Relaxed structures from a DFT study of a free-standing (100) film of 8 cation layers cut from rock salt (Fm-3m) AlN; bare

They can include metastable forms, forms that only their symmetry keeps from distorting, and reference structures, such as a clean host or a free molecule. Many lattices were held, and may come from another functional. Learned potentials proposed many of the starting structures, and made any amorphous part.

A film (8 Al and 8 N atoms), relaxed in r2SCAN+rVV10:
16
Lattice="2.8496 0 0 0 2.8496 0 0 0 28.2" pbc="T T F"
N 2.847 2.816 7.007
Al 1.422 1.391 7.078
N 1.422 1.392 9.069
Al 2.847 2.816 9.058
Al 1.422 1.391 11.08
N 2.847 2.816 11.078
N 1.422 1.391 13.093
Al 2.846 2.816 13.093
Al 1.422 1.391 15.107
N 2.846 2.816 15.107
N 1.422 1.391 17.122
Al 2.846 2.816 17.12
Al 1.421 1.391 19.142
N 2.846 2.816 19.131
Al 2.846 2.816 21.122
N 1.421 1.391 21.193
